Relaxed structures from a DFT study of randomly placed Al vacancies in Ni2Al3 (P-3m1); 3.0 per 100 lattice sites, or 5% of the Al sites

They can include metastable forms, forms that only their symmetry keeps from distorting, and reference structures, such as a clean host or a free molecule. Many lattices were held, and may come from another functional. Learned potentials proposed many of the starting structures, and made any amorphous part.

A periodic cell (114 Al and 80 Ni atoms), relaxed in PBEsol with the lattice free:
194
Lattice="-5.9726 10.3337 4.8627 11.9351 6.8868 -0.0073 -1.9827 3.4474 -14.584" pbc="T T T"
Ni 1.999 5.731 -13.885
Ni 7.96 9.191 -13.888
Al 0.003 4.594 -12.881
Al 5.967 8.045 -12.882
Al 1.982 8.055 -12.884
Al 3.98 11.495 -12.879
Al 7.96 11.493 -12.879
Al -1.997 8.059 -12.848
Al 1.988 5.749 -11.445
Al -1.982 5.768 -11.432
Al -3.944 9.219 -11.427
Al -0.015 9.214 -11.433
Al 3.975 9.209 -11.439
Al 7.94 9.201 -11.435
Al 1.986 12.615 -11.433
Al 5.954 12.642 -11.443
Ni -0.002 4.608 -10.439
Ni 1.989 8.049 -10.446
Ni -1.98 8.102 -10.434
Ni 5.971 8.051 -10.437
Ni -0.037 11.45 -10.439
Ni -3.963 11.459 -10.441
Ni 3.971 11.488 -10.423
Ni 7.961 11.49 -10.44
Ni -1.997 14.934 -10.446
Ni 2.005 14.926 -10.44
Ni 5.955 14.939 -10.445
Ni 3.989 18.373 -10.329
Al -3.982 13.755 -9.761
Al -0.02 13.764 -9.767
Al -3.953 6.925 -9.75
Al -0.006 6.916 -9.722
Al 3.981 6.88 -9.739
Al -5.946 10.33 -9.685
Al 9.946 10.335 -9.741
Al 1.987 17.213 -9.706
Al 2.01 10.359 -9.617
Al 5.927 10.37 -9.612
Al 3.981 13.744 -9.638
Ni 6.025 12.676 -9.054
Ni -1.982 5.74 -9.007
Ni 1.986 5.75 -9.017
Ni 3.973 9.132 -9.047
Ni -3.931 9.216 -9.012
Ni -0.033 9.219 -9.016
Ni 7.956 9.196 -9.018
Ni -5.975 12.638 -9.008
Ni -1.988 12.576 -9.026
Ni 1.944 12.66 -9.04
Ni -0.01 16.063 -9.018
Ni 3.984 16.067 -9.025
Al 0.005 4.585 -8.011
Al 2.002 8.042 -8.01
Al 5.958 8.046 -8.002
Al -1.983 8.08 -8.02
Al -3.942 11.475 -8.028
Al -0.017 11.482 -8.013
Al 7.953 11.513 -8.005
Al -1.994 14.9 -8.028
Al 1.977 14.902 -8.007
Al 5.997 14.918 -8.02
Al 3.975 18.377 -7.98
Al 5.81 12.54 -6.651
Al 0.002 2.285 -6.581
Al -1.964 5.734 -6.579
Al 1.981 5.721 -6.575
Al 5.982 5.73 -6.577
Al -3.976 9.193 -6.58
Al 0.012 9.173 -6.571
Al 7.993 9.189 -6.573
Al 3.975 9.358 -6.642
Al 2.121 12.527 -6.637
Al -5.951 12.632 -6.577
Al -1.984 12.624 -6.575
Al -0.002 16.076 -6.579
Al 3.977 16.063 -6.582
Ni 0.008 4.584 -5.56
Ni 3.971 4.561 -5.569
Ni -1.972 8.037 -5.577
Ni 1.989 8.037 -5.576
Ni 5.99 8.044 -5.575
Ni 9.987 8.031 -5.583
Ni -3.97 11.481 -5.576
Ni 0.012 11.478 -5.569
Ni 7.974 11.456 -5.576
Ni -1.991 14.921 -5.577
Ni 1.996 14.923 -5.571
Ni 5.959 14.922 -5.595
Ni 3.978 18.368 -5.569
Ni 3.981 11.479 -5.446
Al 7.94 13.768 -4.965
Al 4 6.899 -4.927
Al 7.994 6.887 -4.878
Al -5.966 10.334 -4.881
Al 5.985 10.334 -4.862
Al -3.983 13.783 -4.862
Al 0.012 13.771 -4.887
Al 3.98 13.78 -4.864
Al 1.986 17.227 -4.862
Al -1.982 10.328 -4.849
Al 1.988 10.323 -4.834
Al -1.906 3.446 -4.709
Al 1.911 3.425 -4.702
Al 0.007 6.835 -4.735
Ni -0.002 2.043 -4.215
Ni 5.987 5.735 -4.16
Ni -2.04 5.768 -4.2
Ni 2.049 5.758 -4.192
Ni -3.982 9.176 -4.167
Ni 3.989 9.179 -4.164
Ni -5.97 12.634 -4.159
Ni 1.988 12.63 -4.157
Ni 5.982 12.644 -4.157
Ni 0 16.073 -4.153
Ni -0.002 9.173 -4.147
Ni 7.974 9.188 -4.148
Ni -1.993 12.629 -4.15
Ni 3.989 16.073 -4.145
Al -2.021 8.014 -3.154
Al 5.98 8.035 -3.155
Al -3.985 11.469 -3.157
Al 7.971 11.515 -3.153
Al 5.987 14.935 -3.169
Al 3.979 18.367 -3.154
Al 3.97 4.61 -3.147
Al 2.01 8.018 -3.146
Al 9.968 7.997 -3.131
Al -0.003 11.485 -3.144
Al 4.006 11.501 -3.106
Al -1.985 14.917 -3.149
Al 2.014 14.933 -3.147
Al -0.005 2.476 -1.817
Al -1.84 5.649 -1.799
Al 1.826 5.655 -1.795
Al 5.972 5.736 -1.721
Al -3.993 9.182 -1.717
Al -0.042 9.163 -1.714
Al 3.978 9.194 -1.713
Al 7.971 9.222 -1.716
Al -2.035 12.612 -1.697
Al 1.992 12.637 -1.706
Al 6.012 12.696 -1.692
Al 4.05 16.085 -1.692
Ni 3.966 4.593 -0.721
Ni -2.078 7.969 -0.726
Ni 1.964 8.039 -0.717
Ni 5.974 8.056 -0.718
Ni 9.949 8.055 -0.713
Ni -4.036 11.445 -0.718
Ni -0.024 11.464 -0.707
Ni 3.983 11.508 -0.704
Ni 7.985 11.573 -0.721
Ni 2.007 14.918 -0.712
Ni 6.03 14.96 -0.686
Ni -0.004 4.59 -0.607
Al 3.96 6.895 -0.051
Al -0.008 0.023 -0.014
Al 1.99 3.439 0.002
Al 5.961 3.45 -0.008
Al -0.036 6.897 -0.002
Al 7.967 6.89 -0.048
Al -2.051 10.291 -0.008
Al 1.983 10.338 -0.001
Al 9.93 10.35 0.004
Al 5.99 10.378 -0.02
Al -0.003 13.764 0.015
Al 4.04 13.819 0.099
Ni -0.007 2.308 0.693
Ni 1.975 5.749 0.68
Ni -2.045 5.774 0.689
Ni 5.961 5.756 0.701
Ni -4.065 9.14 0.696
Ni -0.028 9.181 0.704
Ni 3.986 9.203 0.706
Ni 7.947 9.19 0.707
Ni -2.012 12.607 0.712
Ni 2.005 12.639 0.709
Ni 6.046 12.664 0.697
Ni 4.037 16.133 0.694
Al -2.082 8.034 1.691
Al 1.99 8.041 1.7
Al -4.024 11.393 1.718
Al -0.012 11.456 1.714
Al 4.025 11.498 1.714
Al 7.963 11.529 1.711
Al 2.03 14.958 1.708
Al -4.095 9.1 3.128
Al -0.03 9.113 3.144
Al -2.021 12.619 3.135
Al 1.986 12.627 3.139
Al 5.967 12.763 3.11
Al 4.103 15.993 3.102
Ni -3.997 11.474 4.145
Ni 1.995 14.921 4.143

A periodic cell (114 Al and 80 Ni atoms), relaxed in PBEsol with the lattice free:
194
Lattice="3.9823 -6.9112 9.6992 -11.9889 -6.9273 0.0059 5.999 -10.3907 -9.7269" pbc="T T T"
Ni -1.996 -15.017 -9.019
Ni 3.99 -11.532 -9.044
Al -4.021 -16.181 -8.011
Al -1.988 -12.69 -8.022
Al 2.01 -12.681 -8.023
Al 3.99 -9.248 -8.017
Al -3.983 -18.489 -6.572
Al -5.995 -15.008 -6.577
Al -2.007 -15.022 -6.607
Al 2.003 -15.001 -6.579
Al -0.002 -11.549 -6.586
Al 4.005 -11.544 -6.577
Ni -0.001 -16.155 -5.569
Ni -5.994 -12.693 -5.571
Ni -2.001 -12.696 -5.57
Ni 2.006 -12.695 -5.586
Ni -0.001 -9.241 -5.577
Ni 3.994 -9.237 -5.582
Ni -3.988 -16.177 -5.541
Ni 6.016 -12.695 -5.549
Al 2.004 -17.298 -4.862
Al -3.999 -13.86 -4.861
Al 0.002 -13.854 -4.878
Al -5.992 -10.391 -4.857
Al 1.997 -10.392 -4.868
Al 3.999 -6.925 -4.875
Al -1.975 -17.352 -4.811
Al -5.991 -17.304 -4.832
Al 4.017 -13.86 -4.836
Al -1.998 -10.404 -4.825
Al -3.962 -20.774 -4.715
Ni -1.998 -15.017 -4.259
Ni -4.007 -18.443 -4.206
Ni 0.052 -18.434 -4.175
Ni -5.995 -15 -4.157
Ni 1.997 -15.006 -4.165
Ni 5.996 -15.013 -4.177
Ni -3.996 -11.554 -4.155
Ni -0.002 -11.557 -4.161
Ni 3.994 -11.54 -4.157
Ni -1.994 -8.079 -4.156
Ni 1.998 -8.077 -4.159
Ni -7.992 -11.548 -4.145
Al 1.99 -12.701 -3.16
Al -3.994 -9.231 -3.15
Al 0.004 -9.235 -3.157
Al 3.992 -9.226 -3.157
Al 4.005 -16.303 -3.1
Al -3.872 -16.128 -3.054
Al -0.107 -16.096 -3.097
Al -1.998 -12.866 -3.088
Al -5.994 -12.695 -3.142
Al 6.043 -12.636 -3.108
Al -7.986 -9.238 -3.142
Al -1.99 -5.76 -3.143
Al 2.001 -5.77 -3.148
Al -2.019 -21.829 -1.793
Al -0.051 -18.536 -1.801
Al 5.983 -14.971 -1.758
Al -6.003 -15.001 -1.726
Al 2.01 -15.015 -1.747
Al -8.009 -11.552 -1.699
Al -3.975 -11.537 -1.726
Al -0.032 -11.534 -1.734
Al 3.979 -11.544 -1.728
Al -5.998 -8.077 -1.707
Al -1.985 -8.063 -1.713
Al 1.994 -8.056 -1.722
Al 0.034 -4.609 -1.711
Ni 1.927 -19.653 -0.707
Ni -1.995 -19.613 -0.655
Ni 0.043 -16.19 -0.705
Ni -4.058 -16.143 -0.686
Ni 3.997 -16.091 -0.702
Ni 7.976 -16.068 -0.688
Ni -6.001 -12.7 -0.704
Ni 1.983 -12.708 -0.721
Ni 5.94 -12.707 -0.71
Ni -2.006 -12.628 -0.689
Ni -8.006 -9.235 -0.699
Ni -3.993 -9.225 -0.713
Ni -0.006 -9.219 -0.721
Ni 3.994 -9.216 -0.722
Ni -5.995 -5.772 -0.704
Ni -1.989 -5.762 -0.706
Ni 1.998 -5.766 -0.687
Ni 0.078 -2.348 -0.674
Al 5.995 -17.348 -0.311
Al -2.036 -17.255 -0.244
Al 2.038 -17.347 -0.154
Al -3.971 -13.859 -0.106
Al -0.05 -13.879 -0.14
Al 5.996 -10.399 -0.072
Al -1.995 -3.405 -0.132
Al -0.029 -20.78 0.002
Al -4.023 -20.717 -0.05
Al 3.98 -13.839 0.024
Al -5.983 -10.381 -0.03
Al -1.996 -10.366 0.024
Al 1.989 -10.403 -0.044
Al -8.003 -6.929 0.009
Al -3.992 -6.914 0.001
Al 0.039 -6.892 0.127
Al 3.954 -6.898 0.119
Al 2.009 -3.52 0.17
Ni -3.983 -18.437 0.649
Ni -2.021 -21.926 0.674
Ni 4.009 -18.451 0.654
Ni -0.029 -18.45 0.658
Ni -6.004 -14.999 0.703
Ni -2.008 -15.008 0.667
Ni 1.978 -15.013 0.687
Ni 5.986 -15.015 0.686
Ni -0.003 -11.552 0.694
Ni -7.933 -11.51 0.696
Ni -4.003 -11.539 0.706
Ni 3.985 -11.527 0.695
Ni -10.001 -8.081 0.716
Ni -5.997 -8.081 0.72
Ni -1.995 -8.065 0.698
Ni 1.992 -8.143 0.658
Ni -3.996 -4.611 0.709
Ni -0.062 -4.576 0.696
Al -2.02 -19.588 1.697
Al -0.02 -16.159 1.677
Al 3.996 -16.174 1.68
Al -3.994 -16.149 1.693
Al -5.993 -12.68 1.719
Al -2.009 -12.713 1.699
Al 1.974 -12.702 1.694
Al 5.999 -12.677 1.687
Al -7.974 -9.25 1.741
Al -3.999 -9.228 1.713
Al 0.027 -9.236 1.711
Al 3.972 -9.234 1.707
Al -5.991 -5.76 1.713
Al -1.989 -5.724 1.72
Al -0.031 -2.297 1.724
Al 1.996 -7.861 3.021
Al -0.011 -18.459 3.117
Al -4.014 -18.445 3.122
Al -6.007 -15.001 3.135
Al -2.011 -15.003 3.122
Al 1.986 -15.012 3.12
Al 5.979 -14.99 3.117
Al -8.149 -11.613 3.093
Al -0.019 -11.533 3.132
Al 3.984 -11.532 3.13
Al -2 -8.07 3.108
Al 0.161 -4.672 3.092
Al -4.011 -11.525 3.15
Al -6.002 -8.081 3.161
Ni -0.012 -16.153 4.124
Ni -4.009 -16.15 4.135
Ni -6.01 -12.673 4.145
Ni -2.009 -12.692 4.134
Ni 1.985 -12.69 4.131
Ni 5.986 -12.676 4.121
Ni 3.986 -9.224 4.148
Ni -8.004 -9.245 4.198
Ni -4 -9.23 4.166
Ni -0.01 -9.219 4.151
Ni -1.996 -5.758 4.156
Ni 1.99 -5.752 4.308
Al -4.016 -13.836 4.844
Al -0.012 -13.841 4.839
Al 3.986 -13.834 4.829
Al 1.978 -10.372 4.81
Al -0.012 -6.911 4.841
Al 3.995 -6.929 4.834
Al -1.995 -10.38 4.867
Al 5.97 -10.371 4.871
Al -6.026 -10.359 4.976
Ni 1.979 -8.08 5.41
Ni -7.995 -11.593 5.537
Ni -0.005 -11.533 5.549
Ni -1.987 -8.074 5.46
Ni -6.011 -15.001 5.557
Ni -2.011 -14.994 5.55
Ni -4.003 -11.53 5.564
Ni 3.977 -11.526 5.553
Al -6.016 -12.708 6.572
Al -2.008 -12.686 6.558
Al -3.856 -9.13 6.636
Al 3.831 -9.141 6.624
Al 0.024 -9.07 6.654
Al 2.003 -5.979 6.696
Al -6.012 -15.035 7.988
Al -4.028 -11.522 7.982
Al -0.016 -11.499 7.97
Ni -6.019 -12.688 8.998
Ni -0.036 -9.269 9.031
Al 3.931 -6.931 9.533
Al -2.034 -10.345 9.626

A periodic cell (114 Al and 80 Ni atoms), relaxed in PBEsol with the lattice free:
194
Lattice="3.9865 -6.9002 9.715 9.9799 -3.4502 -9.7208 9.9802 10.3587 4.8579" pbc="T T T"
Al 11.977 -2.296 -8.002
Al 9.991 -1.14 -6.586
Ni 7.982 -2.303 -5.552
Ni 13.909 1.125 -5.559
Ni 11.973 -2.3 -5.538
Al 11.969 -6.898 -4.852
Al 7.985 0.002 -4.861
Al 9.993 -3.44 -4.841
Al 13.959 -3.409 -4.808
Al 11.98 -0.036 -4.788
Ni 11.977 -4.604 -4.24
Ni 9.961 -1.145 -4.228
Ni 14.024 -1.112 -4.174
Ni 11.98 2.3 -4.161
Ni 15.959 2.303 -4.161
Ni 5.991 -1.152 -4.15
Ni 17.967 5.747 -4.145
Al 15.966 -2.269 -3.157
Al 13.984 1.17 -3.16
Al 17.94 1.169 -3.153
Al 10.065 -5.704 -3.095
Al 13.879 -5.702 -3.098
Al 8.051 -2.254 -3.103
Al 9.978 1.072 -3.121
Al 15.967 4.577 -3.149
Al 19.945 4.601 -3.147
Al 13.933 -1.124 -1.775
Al 7.981 -4.602 -1.725
Al 5.996 -1.16 -1.718
Al 8.033 2.284 -1.707
Al 11.97 2.262 -1.719
Al 15.925 2.276 -1.701
Al 13.976 5.733 -1.709
Al 17.951 5.762 -1.709
Ni 9.936 -5.754 -0.697
Ni 14.008 -5.756 -0.7
Ni 3.994 -2.303 -0.707
Ni 7.964 -2.32 -0.708
Ni 15.951 -2.283 -0.725
Ni 6.005 1.149 -0.713
Ni 10.055 1.108 -0.709
Ni 13.898 1.106 -0.694
Ni 17.945 1.152 -0.711
Ni 11.99 4.583 -0.711
Ni 15.953 4.588 -0.711
Ni 19.956 4.613 -0.695
Ni 11.941 -2.003 -0.602
Al 13.882 -3.428 -0.155
Al 11.971 -6.842 -0.115
Al 10.014 -3.418 -0.146
Al 8.027 -0.017 -0.08
Al 13.962 -10.348 -0.005
Al 15.976 -6.883 0.047
Al 5.992 -3.45 0
Al 17.942 -3.44 -0.004
Al 4.002 0.004 -0.002
Al 19.942 -0.005 0.044
Al 5.995 3.444 -0.015
Al 9.992 3.414 0.026
Al 17.968 3.463 0.007
Al 11.977 6.888 0.015
Al 15.967 6.896 0.028
Al 15.913 0.025 0.092
Al 13.968 3.391 0.089
Ni 13.956 -8.039 0.701
Ni 7.994 -4.586 0.706
Ni 11.955 -4.564 0.662
Ni 15.937 -4.564 0.693
Ni 13.911 -1.154 0.653
Ni 17.94 -1.151 0.707
Ni 1.996 -1.145 0.708
Ni 6 -1.144 0.707
Ni 10.016 -1.124 0.68
Ni 11.962 2.222 0.689
Ni 3.999 2.306 0.711
Ni 7.987 2.291 0.71
Ni 16.005 2.326 0.691
Ni 19.954 2.308 0.71
Ni 9.982 5.729 0.714
Ni 13.965 5.735 0.708
Ni 17.966 5.757 0.709
Al 11.976 -9.182 1.709
Al 9.985 -5.729 1.698
Al 13.942 -5.715 1.693
Al 3.996 -2.293 1.715
Al 8.016 -2.282 1.691
Al 11.984 -2.273 1.711
Al 15.897 -2.291 1.702
Al 10.015 1.129 1.705
Al 6.002 1.153 1.71
Al 17.942 1.169 1.719
Al 21.954 1.162 1.716
Al 11.97 4.545 1.714
Al 15.973 4.585 1.72
Al 13.975 8.053 1.713
Al 18.09 -5.669 1.762
Al 19.95 -2.453 1.771
Al 7.851 4.671 1.772
Al 9.977 -8.048 3.145
Al 7.983 -4.593 3.142
Al 11.971 -4.585 3.132
Al 15.968 -4.623 3.124
Al 1.992 -1.143 3.132
Al 5.99 -1.146 3.147
Al 9.983 -1.147 3.137
Al 17.966 -1.147 3.126
Al 13.966 -0.999 3.086
Al 12.094 2.22 3.105
Al 15.839 2.232 3.093
Al 3.975 2.313 3.135
Al 8.016 2.307 3.132
Al 19.939 2.319 3.141
Al 9.98 5.726 3.139
Al 13.966 5.747 3.142
Al 11.975 9.207 3.15
Ni 5.986 -5.747 4.149
Ni 9.983 -5.742 4.143
Ni 13.974 -5.749 4.148
Ni 7.989 -2.296 4.136
Ni 11.979 -2.287 4.14
Ni 15.961 -2.29 4.134
Ni 9.992 1.144 4.146
Ni 5.993 1.157 4.144
Ni 21.951 1.171 4.147
Ni 11.981 4.594 4.148
Ni 3.989 -2.282 4.17
Ni 19.95 -2.233 4.173
Ni 17.954 1.155 4.151
Ni 8.04 4.573 4.176
Ni 15.96 4.605 4.151
Ni 9.973 8.053 4.152
Ni 13.969 1.152 4.265
Al 17.992 -3.471 4.729
Al 5.991 3.508 4.72
Al 7.938 6.88 4.743
Al 13.975 -3.444 4.838
Al 17.949 3.455 4.841
Al 7.983 -6.902 4.859
Al 5.981 -3.441 4.883
Al 9.983 -3.446 4.861
Al 7.981 0.009 4.857
Al 11.973 -0.001 4.884
Al 15.969 -0.003 4.866
Al 19.956 0.024 4.873
Al 9.998 3.442 4.853
Al 13.972 3.457 4.873
Al 11.971 6.905 4.858
Ni 3.986 -4.597 5.572
Ni 7.983 -4.597 5.565
Ni 11.981 -4.602 5.565
Ni 13.971 -1.154 5.561
Ni 17.957 -1.159 5.563
Ni 5.983 -1.142 5.567
Ni 9.977 -1.148 5.56
Ni 7.974 2.309 5.566
Ni 11.976 2.301 5.571
Ni 15.966 2.303 5.562
Ni 19.967 2.324 5.568
Ni 9.971 5.762 5.572
Ni 13.969 5.759 5.573
Al 5.983 -5.749 6.57
Al 9.982 -5.744 6.571
Al 7.976 -2.292 6.566
Al 11.983 -2.312 6.57
Al 15.979 -2.326 6.557
Al 13.967 1.147 6.613
Al 9.963 1.166 6.571
Al 17.963 1.153 6.569
Al 11.969 4.61 6.573
Al 15.975 4.611 6.569
Al 4.007 -4.583 8.002
Al 7.979 -4.595 8.008
Al 9.983 -1.15 7.968
Al 13.983 -1.176 8.01
Al 5.975 -1.149 7.995
Al 7.967 2.321 8.013
Al 11.961 2.307 8.017
Al 15.968 2.304 8.009
Al 9.969 5.747 8.014
Al 13.968 5.764 8.013
Ni 5.985 -5.742 9.009
Ni 7.975 -2.293 9.015
Ni 11.988 -2.316 9.016
Ni 13.972 1.145 9.022
Ni 17.957 1.149 9.005
Ni 9.97 1.157 9.02
Ni 11.966 4.607 9.014
Al 11.977 -0.006 9.71
Al 13.964 3.454 9.721
Ni 9.973 -1.151 10.306
Ni 11.965 2.296 10.434
Ni 15.962 2.301 10.431
Al 13.958 1.145 11.437
Al 11.945 2.311 12.86
